Relaxed structures from a DFT study of gaseous Ir(CNMe); name: (methyl isocyanide)iridium

They can include metastable forms and fragments. An ion may have rearranged or come apart. Learned potentials proposed many of the starting structures.

The neutral form of Ir(CNMe) (2 C, 3 H, 1 Ir and 1 N atoms, doublet), relaxed in ωB97X-D3(BJ):
7
pbc="F F F"
Ir -1.029 1.135 -2.982
C -0.477 0.528 -1.374
N -0.12 0.136 -0.331
C 0.32 -0.354 0.924
H -0.516 -0.384 1.625
H 1.097 0.299 1.327
H 0.725 -1.361 0.81

The cation of Ir(CNMe) (2 C, 3 H, 1 Ir and 1 N atoms, charge +1, triplet), relaxed in ωB97X-D3(BJ):
7
pbc="F F F"
Ir -2.467 -1.063 2.108
C -1.095 -0.472 0.939
N -0.266 -0.114 0.229
C 0.77 0.332 -0.658
H 1.262 -0.542 -1.083
H 0.316 0.931 -1.447
H 1.48 0.929 -0.088

The anion of Ir(CNMe) (2 C, 3 H, 1 Ir and 1 N atoms, charge -1, singlet), relaxed in ωB97X-D3(BJ):
7
pbc="F F F"
Ir 0.877 -2.826 -0.451
C -0.015 -1.434 0
N -0.673 -0.43 0.332
C -0.146 0.897 0.077
H 0.832 0.872 -0.418
H -0.039 1.453 1.018
H -0.836 1.467 -0.558
